Relaxed structures: amorphous Sb20In17Si6Se57

A learned potential made each cell by melting and quenching, and DFT then relaxed it at 0 K.

A cell of the glass, with its volume free (In17Sb19Se56Si6), relaxed in r2SCAN+rVV10:
98
Lattice="14.2826 0 0 0 14.2826 0 0 0 14.2826" pbc="T T T"
Se 5.348 8.523 0.146
In 1.743 10.364 0.124
In 8.821 1.131 0.358
Si 6.094 6.366 0.463
Sb 2.624 3.188 0.651
Se 8.362 6.252 0.843
Se 12.009 7.286 0.878
Se 13.493 10.884 0.991
Se 1.802 7.79 1.173
Si 9.244 11.675 1.277
Se 6.616 2.11 1.43
Sb 13.282 1.948 1.474
Se 10.433 13.614 1.45
Se 7.034 12.015 1.774
Sb 1.58 0.743 1.901
Se 3.336 11.186 1.977
Se 4.986 5.541 2.239
In 13.845 8.618 2.316
Sb 4.013 8.712 2.385
Se 13.602 4.319 2.572
Se 9.832 9.99 2.725
In 7.332 4.488 2.895
Se 9.609 3.299 3.412
Sb 7.647 10.709 3.979
Sb 7.304 0.263 4.066
In 11.446 12.477 4.142
Se 8.264 6.801 4.324
Se 4.812 13.786 4.399
Si 0.416 3.983 4.543
Se 0.46 12.831 4.517
Se 2.178 5.441 4.609
Se 11.929 1.132 4.747
Sb 10.524 5.378 4.661
Se 1.438 1.912 4.788
Se 12.989 8.551 4.775
Se 5.915 3.7 5.197
Si 13.973 0.461 5.441
Se 2.201 9.726 5.401
Se 8.643 12.712 5.364
In 0.91 7.403 5.702
Se 4.848 7.255 6.091
In 13.953 10.863 6.119
Se 13.368 4.523 6.297
Sb 7.495 1.973 6.404
Sb 7.03 5.89 6.506
Si 4.827 13.327 6.631
Se 5.741 11.215 6.814
Se 9.862 4.41 7.013
Se 11.496 11.343 7.018
In 11.78 2.405 7.179
Se 2.763 13.013 7.552
Se 13.979 0.661 7.726
Sb 3.138 3.611 7.652
Sb 3.003 10.428 7.818
Se 5.721 0.749 7.867
Se 7.79 8.455 7.906
Se 9.941 0.745 8.249
Se 0.97 7.176 8.315
Sb 3.905 6.342 8.403
Se 11.513 7.557 8.373
In 11.971 13.339 8.592
Se 0.42 10.824 8.691
Sb 0.709 4.593 8.922
In 6.258 11.064 9.393
Se 6.119 5.501 9.466
Se 8.829 11.594 9.533
In 10.818 5.293 9.571
In 9.759 9.069 9.702
Si 6.779 7.68 9.807
In 13.519 8.645 9.768
Se 12.375 3.18 9.951
Se 8.647 3.929 10.311
Se 5.036 8.991 10.421
Se 1.828 0.989 10.463
Sb 3.6 2.883 10.462
Se 5.019 13.066 10.573
Sb 10.272 1.795 10.829
Se 11.836 10.247 11.055
Se 2.136 4.931 11.184
Se 12.148 13.75 11.221
Se 8.287 7.783 11.497
In 9.92 12.487 11.79
Se 2.085 10.84 11.936
Se 11.006 6.351 12.095
Se 0.171 7.886 12.225
In 2.507 13.393 12.153
Se 7.945 14.256 12.375
Sb 6.041 12.415 12.831
In 8.725 4.855 12.864
Se 5.901 5.059 12.864
Sb 0.439 2.333 13.2
Sb 13.235 5.819 13.29
Sb 5.083 2.363 13.502
In 12.262 9.369 13.453
Se 9.542 10.579 13.589
Se 10.417 2.943 13.686
Se 0.433 14.032 13.854
Se 4.328 13.923 14.078

A cell of the glass, with its volume free (In17Sb21Se58Si6), relaxed in r2SCAN+rVV10:
102
Lattice="14.4608 0 0 0 14.4608 0 0 0 14.4608" pbc="T T T"
Se 8.658 4.872 0.026
Sb 3.36 11.532 0.063
In 14.219 12.639 0.062
In 1.412 1.842 0.17
Sb 2.447 5.618 0.227
Se 4.174 1.833 0.328
Sb 10.159 2.709 0.587
Sb 4.638 8.868 0.563
Se 8.357 12.218 0.932
Sb 6.44 14.19 0.897
In 9.089 7.991 0.953
Se 0.241 6.542 1.201
Se 1.201 10.519 1.267
Se 12.22 4.053 1.671
Sb 12.078 9.386 1.801
Se 12.377 11.979 1.965
In 13.827 1.718 2.147
Se 5.58 4.965 2.129
Si 7.89 4.603 2.156
Si 4.309 2.975 2.291
Se 5.042 12.611 2.559
Se 1.072 13.9 2.646
Se 2.232 3.772 2.738
Se 8.473 2.573 2.826
Se 6.912 9.176 2.772
Se 11.434 0.568 3.11
Se 3.216 7.333 3.191
Se 9.109 6.148 3.424
In 0.011 11.622 3.731
In 7.427 11.609 3.741
Se 13.52 8.923 3.938
In 3.344 14.204 3.948
Se 5.022 1.821 4.102
Se 10.031 11.07 4.155
Se 8.086 14.226 4.61
Se 14.102 2.512 4.735
Sb 11.458 2.597 4.748
Se 2.335 10.929 4.817
Sb 4.738 6.122 4.907
Sb 7.659 7.813 4.886
In 1.739 8.241 5.19
Sb 2.807 3.856 5.381
In 10.592 13.379 5.415
Se 0.873 5.598 5.956
Se 13.164 12.416 5.956
Se 6.22 11.369 6.056
Sb 9.412 9.644 6.436
In 12.298 9.588 6.377
Se 2.317 14.157 6.444
In 14.06 0.499 6.539
Si 7.453 13.205 6.568
Se 4.009 8.02 6.672
Se 11.369 1.077 6.855
In 1.666 11.189 7.34
Se 0.218 8.9 7.352
Se 9.678 6.994 7.462
Se 6.144 0.365 7.568
Se 9.259 12.767 7.841
Se 9.554 3.503 8.312
Sb 7.009 3.619 8.328
Se 3.666 3.868 8.288
In 2.698 1.421 8.437
Se 6.291 6.252 8.429
Sb 1.352 5.118 8.521
Se 3.983 11.179 8.661
Se 0.153 1.706 8.816
Sb 2.615 7.714 8.949
Si 8.222 7.364 9.116
Se 7.509 9.537 9.076
Se 0.327 12.498 9.28
Se 12.677 5.579 9.578
Se 11.651 9.266 9.75
Sb 6.248 13.607 9.876
In 10.32 4.821 10.433
In 2.675 12.59 10.539
Se 3.989 0.42 10.589
Sb 8.336 1.084 10.566
Sb 5.416 9.682 10.633
In 13.802 10.496 10.63
Sb 4.822 6.803 10.691
Si 12.714 7.489 10.72
Se 6.68 3.093 10.834
Se 11.574 14.012 10.774
Se 0.442 8.089 11.038
Se 8.783 6.756 11.215
Se 8.841 11.52 11.686
Sb 13.279 1.181 11.914
Se 2.49 10.663 12.214
Se 11.347 3.365 12.432
Se 1.056 4.079 12.909
Se 11.928 7.227 12.922
Se 12.755 11.094 12.939
Se 1.197 14.184 12.882
Sb 10.433 13.261 13.024
Se 8.546 0.777 13.146
Se 5.644 12.901 13.142
Se 3.093 7.709 13.163
Se 6.748 9.243 13.386
Si 7.427 11.456 13.427
In 13.134 4.994 13.788
Sb 14.091 8.817 14.176
Se 12.481 0.497 14.31

A cell of the glass, with its volume free (In17Sb19Se56Si6), relaxed in r2SCAN+rVV10:
98
Lattice="14.1502 0 0 0 14.1502 0 0 0 14.1502" pbc="T T T"
In 12.438 0.967 0.195
Se 11.366 12.675 0.204
Se 0.402 2.676 0.499
In 8.587 12.605 0.513
Se 0.173 8.404 0.635
Se 5.743 12.37 0.735
Sb 11.3 5.727 0.996
Sb 11.66 8.666 0.961
In 7.391 6.317 1.108
Se 0.589 13.255 1.38
Se 8.912 10.024 1.515
Se 4.565 1.907 1.739
Se 4.934 7.103 1.651
Sb 3.376 11.014 1.856
Se 7.706 3.626 1.96
Sb 3.493 5.176 2.399
Se 11.355 1.833 2.501
In 2.488 0.517 2.557
In 1.228 6.995 2.742
In 13.489 3.201 2.925
Sb 5.823 9.921 3.095
Se 8.891 13.222 3.216
Sb 9.722 4.649 3.269
Si 9.704 11.117 3.343
Se 8.66 7.015 3.356
Se 13.117 5.75 3.478
Se 1.514 9.672 3.451
Se 11.954 11.084 3.491
Sb 6.014 12.774 3.84
In 6.075 2.715 3.974
Se 3.288 12.618 4.023
Se 1.529 2.396 4.254
Se 5.103 5.115 4.792
Sb 11.777 13.846 4.817
Sb 11.189 8.589 4.925
Si 2.657 9.192 5.348
Se 0.12 13.186 5.347
Se 4.905 8.997 5.362
Se 9.076 10.073 5.352
Se 8.154 1.832 5.534
Se 4.415 1.341 5.641
Se 1.692 7.254 5.911
Si 0.397 1.196 5.958
Se 12.513 2.141 5.972
Se 6.574 12.263 6.453
Se 12.764 9.921 6.662
In 4.145 3.694 6.782
Sb 8.125 4.121 6.787
Se 10.32 6.851 6.886
Se 2.135 10.674 7.163
Se 10.571 13.497 7.183
In 6.351 0.694 7.464
Se 1.874 4.603 7.748
Se 1.642 0.91 7.885
Sb 12.234 4.578 7.911
Sb 8.078 7.79 7.854
In 10.714 11.046 7.951
In 4.495 11.726 7.971
Se 6.226 3.37 8.472
Se 9.967 3.372 8.477
In 13.583 8.214 8.468
Sb 2.258 8.307 8.511
Si 1.388 2.871 9.095
Se 4.466 13.999 9.215
Se 8.9 9.738 9.286
Se 8.134 13.733 9.328
Sb 12.568 14.143 9.406
Se 13.336 2.972 9.757
Se 8.187 6.267 10.033
Sb 11.91 6.612 10.006
Se 12.263 11.516 10.128
Se 5.178 10.337 10.23
Se 3.695 6.279 10.462
Sb 10.164 1.067 10.775
Se 1.392 9.728 10.804
Se 2.726 2.545 10.963
Sb 6.454 12.947 11.076
Se 14.074 5.895 11.354
In 6.029 6.46 11.623
Si 3.358 10.532 11.691
Se 13.911 0.324 11.89
Si 3.542 4.505 11.917
In 10.583 12.638 11.86
In 9.211 7.806 12.064
Se 8.343 11.341 12.234
Se 2.973 12.726 12.155
Se 5.653 4.026 12.604
Se 11.491 8.894 12.551
In 1.594 7.658 12.661
Se 11.073 2.652 12.785
Sb 0.539 12.319 13.056
Se 6.921 8.337 13.187
In 13.075 4.344 13.26
Se 3.701 9.158 13.449
Se 9.246 5.485 13.467
Sb 5.464 0.544 13.737
Se 7.975 0.922 13.663
Se 2.311 5.27 13.699

A cell of the glass, with its volume free (In17Sb21Se58Si6), relaxed in r2SCAN+rVV10:
102
Lattice="14.4118 0 0 0 14.4118 0 0 0 14.4118" pbc="T T T"
Se 9.076 2.168 0.521
In 8.491 7.165 0.473
Sb 12.352 7.245 0.526
Se 6.906 9.484 0.72
In 1.734 6.211 0.826
Se 12.939 1.701 0.883
Se 13.469 10.773 0.967
Se 10.425 8.822 1.423
Se 2.804 11.462 1.581
In 8.09 11.868 1.616
Se 4.474 6.804 1.706
In 10.448 4.106 1.771
Se 10.525 13.095 2.009
Se 4.733 2.969 2.105
Si 0.859 10.563 2.287
Se 12.639 5.454 2.37
Se 8.259 5.444 2.519
Sb 13.878 14.086 2.525
Se 6.672 13.969 2.663
In 9.049 0.695 2.822
Se 0.849 8.343 2.826
Se 1.749 0.872 3.019
Si 4.058 4.931 3.028
Se 1.814 5.008 3.287
In 3.315 8.169 3.675
Sb 10.054 7.372 3.926
Sb 6.478 2.966 4.038
Sb 2.979 12.618 3.969
Se 10.456 2.445 4.118
Sb 7.319 8.459 4.221
Se 8.339 10.893 4.257
Se 0.533 11.703 4.305
Se 4.557 10.386 4.365
In 12.623 1.001 4.701
Se 5.259 5.086 4.971
Sb 1.952 2.493 5.146
Se 13.886 3.274 5.293
Sb 6.659 12.785 5.292
Se 11.308 9.313 5.485
Se 5.192 1.357 5.784
Se 9.064 13.646 5.853
Se 3.117 7.333 6.183
Se 10.048 5.862 6.272
Sb 0.764 8.567 6.388
Se 13.495 6.517 6.556
Se 8.265 3.015 6.786
Se 6.909 8.062 6.785
Si 11.428 7.571 6.863
In 4.489 9.685 6.987
Se 2.794 12.107 7.061
Se 12.554 14.337 7.138
Se 1.787 1.143 7.448
Si 6.206 2.367 7.624
In 0.434 13.13 7.826
Sb 9.124 0.778 7.936
In 13.917 2.449 7.925
Sb 8.401 10.041 7.949
Se 6.291 11.561 7.902
Se 13.646 10.552 8.176
Se 5.301 4.152 8.599
In 8.343 5.227 8.745
Se 1.245 4.576 8.828
Se 6.745 0.607 9.002
Sb 11.604 3.812 9.014
Se 10.839 7.866 9.075
Sb 0.916 8.773 9.274
Sb 13.515 5.987 9.464
Se 3.457 9.449 9.494
In 3.193 12.123 9.723
Se 9.92 12.034 9.814
In 11.731 10.192 10.008
Sb 7.678 8.374 10.301
Se 0.913 13.127 10.394
Sb 11.817 13.724 10.599
Se 3.41 1.881 10.74
Se 14.124 1.715 11.249
Sb 5.789 2.842 11.38
In 1.631 4.037 11.419
Se 4.952 12.989 11.37
Se 3.471 6.178 11.542
Se 10.122 1 11.56
Se 5.943 9.831 11.558
Sb 12.038 3.23 11.802
In 8.846 4.198 11.85
Se 13.115 9.306 12.033
Se 13.747 5.381 12.112
Se 9.352 9.063 12.211
Si 3.925 0.297 12.415
Sb 1.462 7.623 12.626
Se 7.08 6.22 12.781
Se 12.012 12.66 12.935
Sb 0.19 11.284 12.977
Si 7.583 10.306 13.068
Se 2.541 9.833 13.234
Sb 4.912 4.847 13.326
Se 5.642 1.224 13.548
Se 7.966 12.473 13.46
In 0.612 1.495 13.729
Se 10.545 5.716 13.763
Se 2.276 13.938 13.783
Se 2.113 3.617 14.029
In 10.864 0.28 14.185

A cell of the glass, with its volume free (In17Sb19Se56Si6), relaxed in r2SCAN+rVV10:
98
Lattice="14.3152 0 0 0 14.3152 0 0 0 14.3152" pbc="T T T"
Sb 12.647 13.999 0.083
Se 1.46 4.53 0.329
Sb 5.163 8.987 0.294
In 3.573 2.846 0.371
Se 7.343 13.643 0.634
Se 10.602 11.325 0.732
Sb 11.93 9.08 0.779
Se 5.016 6.226 0.917
Sb 2.489 6.83 0.916
Se 10.033 2.061 0.951
Se 0.234 12.528 1.035
Sb 8.867 5.97 1.512
Se 7.283 9.634 1.588
In 7.523 2.099 1.79
Sb 11.201 4.22 1.772
Se 14.227 1.977 2.01
Sb 1.721 0.023 2.228
Se 4.145 12.297 2.832
Se 3.819 2.75 3.009
Sb 10.394 8.019 3.024
Sb 6.759 12.681 3.015
In 1.474 3.921 3.124
Se 12.795 6.969 3.198
Se 7.613 4.421 3.264
Sb 3.632 9.743 3.415
In 5.017 5.285 3.521
Se 2.378 6.439 3.507
Se 11.95 13.731 3.524
Se 1.103 10.29 3.675
Se 6.715 0.799 3.921
Se 10.881 3.523 4.287
In 12.977 1.758 4.428
Se 6.299 7.416 4.935
Se 1.242 0.011 4.974
In 12.618 5.387 5.213
Sb 9.942 0.092 5.364
Se 11.948 10.535 5.4
Sb 9.479 11.499 5.435
Se 0.278 3.69 5.515
In 13.469 12.797 5.604
Sb 9.141 7.078 5.858
Si 1.504 9.792 5.895
Se 3.713 9.313 5.965
Se 4.345 4.521 6.062
Se 5.582 12.286 6.14
In 3.117 13.214 6.549
Se 0.512 7.904 6.587
In 6.17 2.131 6.686
Si 5.87 6.02 6.707
Se 12.113 0.547 6.821
Se 8.002 4.951 6.977
Se 11.407 6.386 7.314
Se 1.054 11.561 7.325
In 12.535 8.783 7.358
Se 8.549 0.713 7.817
Se 3.634 1.122 7.791
Sb 7.84 8.771 7.97
Sb 9.184 11.33 8.248
Sb 6.63 12.698 8.486
Se 5.204 7.056 8.597
Se 1.481 5.488 9.041
Se 0.122 1.988 9.096
In 10.54 1.008 9.411
Se 5.253 10.524 9.477
Se 6.37 3.503 9.656
Se 10.973 3.646 9.667
In 8.572 5.107 9.698
Se 12.003 9.789 9.669
Se 12.375 13.392 9.944
In 4.184 5.08 9.985
Se 8.952 7.672 9.998
Se 1.542 9.237 9.997
In 3.406 0.646 10.304
Si 14.159 0.309 10.648
Si 1.52 7.1 10.75
Se 1.57 13.177 10.73
Sb 0.614 3.769 10.887
Si 13.763 9.204 10.931
Se 5.755 0.041 11.331
Se 3.091 3.034 11.446
Si 6.048 10.524 11.568
Se 13.792 7.052 11.798
Se 8.057 11.554 11.787
In 7.106 2.31 11.873
Se 9.443 0.948 11.964
Se 3.336 6.67 11.994
Sb 10.743 3.212 12.351
Se 8.658 4.708 12.412
Se 6.48 8.373 12.411
Sb 11.663 12.044 12.45
Se 13.756 1.392 12.629
Se 13.872 10.706 12.651
Se 4.297 11.194 12.94
Se 10.51 7.98 13.237
In 8.703 9.823 13.662
In 5.05 13.585 13.74
Se 2.755 0.504 13.914
Se 6.093 3.227 14.121

A cell of the glass, with its volume free (In17Sb21Se58Si6), relaxed in r2SCAN+rVV10:
102
Lattice="14.441 0 0 0 14.441 0 0 0 14.441" pbc="T T T"
Se 3.211 13.745 0.011
Sb 9.819 0.386 0.212
Se 3.229 10.328 0.656
Se 1.199 3.699 0.919
Sb 1.352 12.15 1.018
Se 8.065 4.326 1.382
Se 12.247 5.179 1.394
In 1.689 8.348 1.422
Se 9.209 11.815 1.425
Se 4.581 2.571 1.677
Se 12.674 12.823 2.03
In 7.035 7.061 2.07
Se 5.882 12.017 2.1
In 4.881 14.433 2.092
Se 9.552 7.788 2.259
Se 3.084 6.431 2.521
Sb 11.346 10.623 2.485
Se 11.918 1.854 2.595
Se 13.936 8.606 2.798
Se 7.841 0.626 2.901
Si 7.894 12.742 2.994
Si 12.1 4.002 3.346
Se 1.09 0.392 3.532
In 1.087 2.983 3.48
Se 6.097 9.024 3.973
In 5.424 3.263 4.125
Sb 13.046 14.369 4.103
Se 6.269 5.725 4.218
Se 2.627 10.018 4.193
Se 10.057 4.503 4.436
Sb 9.39 7.137 4.747
Sb 4.009 7.697 4.659
Si 0.513 9.329 4.708
Se 13.768 4.434 4.754
Se 4.461 14.218 4.775
In 5.537 11.578 4.888
Se 2.985 3.855 5.123
Se 8.156 12.148 5.125
Sb 6.733 0.997 5.307
Sb 11.258 10.559 5.447
Se 11.696 7.983 5.541
Se 13.817 11.163 5.526
Se 10.435 1.082 6.192
Se 0.607 7.693 6.309
Se 2.015 12.648 6.903
In 10.643 3.587 6.973
Sb 3.033 2.117 7.197
Se 5.171 10.699 7.315
Se 13.816 1.634 7.397
Sb 7.728 5.761 7.403
Se 5.383 3.066 7.744
Si 11.853 0.624 7.89
Se 12.227 5.303 8.089
Sb 1.847 9.221 8.068
Sb 4.906 5.61 8.159
Si 3.877 12.358 8.17
Se 12.037 12.856 8.245
Se 4.95 14.346 8.37
Se 8.597 3.667 8.621
In 0.174 12.67 8.721
Se 1.866 3.868 8.826
Sb 9.279 7.785 8.789
Se 8.231 12.399 9.233
Se 14.328 10.168 9.459
Se 11.164 1.66 9.828
Se 1.966 7.212 9.781
In 14.402 2.231 9.878
Sb 10.656 5.554 10.166
Se 7.188 8.642 10.204
Se 3.615 11.773 10.384
Se 11.063 10.341 10.528
In 5.989 13.092 10.54
Se 1.054 14.342 10.642
In 9.397 14.323 10.575
Se 5.191 5.345 10.702
Se 7.098 1.039 11.317
Sb 2.793 4.487 11.387
In 8.587 10.691 11.362
Se 12.382 6.972 11.731
Se 14.065 3.935 11.799
Sb 1.924 8.85 11.787
Sb 13.192 13.827 11.964
Se 3.662 2.143 12.08
Se 8.049 4.731 12.073
Si 11.438 8.947 12.251
In 7.551 7.254 12.398
In 4.611 9.82 12.631
Sb 0.171 11.392 12.818
Se 6.584 11.693 12.825
Se 10.289 13.128 12.75
Se 10.66 2.572 13.221
Se 9.442 8.848 13.46
Se 1.202 7.081 13.573
Sb 7.017 0.747 13.898
Se 12.741 9.936 13.922
In 2.004 1.598 13.999
Sb 6.243 3.54 14.048
Sb 9.881 4.965 14.042
Se 13.96 0.571 14.184
In 13.176 3.166 14.197
In 3.591 5.6 14.206
Se 5.734 7.675 14.265
